Relaxed crystal structures

Cs3Au7 (Cmmm), relaxed in r2SCAN:
{"group": "Cmmm", "cell": {"a": 5.828, "b": 13.598, "c": 7.285}, "sites": [["Cs", "2a", 0, 0, 0], ["Cs", "4j", 0, 0.1613, 0.5], ["Au", "2c", 0.5, 0, 0.5], ["Au", "4e", 0.25, 0.25, 0], ["Au", "8n", 0, 0.3906, 0.1962]]}

Rb3Cd7 (Cmmm), relaxed in r2SCAN:
{"group": "Cmmm", "cell": {"a": 6.399, "b": 14.217, "c": 7.601}, "sites": [["Rb", "2a", 0, 0, 0], ["Rb", "4j", 0, 0.1659, 0.5], ["Cd", "2c", 0.5, 0, 0.5], ["Cd", "4e", 0.25, 0.25, 0], ["Cd", "8n", 0, 0.3907, 0.1945]]}

Cs3Cd7 (Cmmm), relaxed in r2SCAN:
{"group": "Cmmm", "cell": {"a": 6.845, "b": 14.108, "c": 7.658}, "sites": [["Cs", "2a", 0, 0, 0], ["Cs", "4j", 0, 0.1667, 0.5], ["Cd", "2c", 0.5, 0, 0.5], ["Cd", "4e", 0.25, 0.25, 0], ["Cd", "8n", 0, 0.3897, 0.1913]]}

K3Au7 (Cmmm), relaxed in r2SCAN:
{"group": "Cmmm", "cell": {"a": 5.468, "b": 13.35, "c": 7.3}, "sites": [["K", "2a", 0, 0, 0], ["K", "4j", 0, 0.1611, 0.5], ["Au", "2c", 0.5, 0, 0.5], ["Au", "4e", 0.25, 0.25, 0], ["Au", "8n", 0, 0.3926, 0.1972]]}
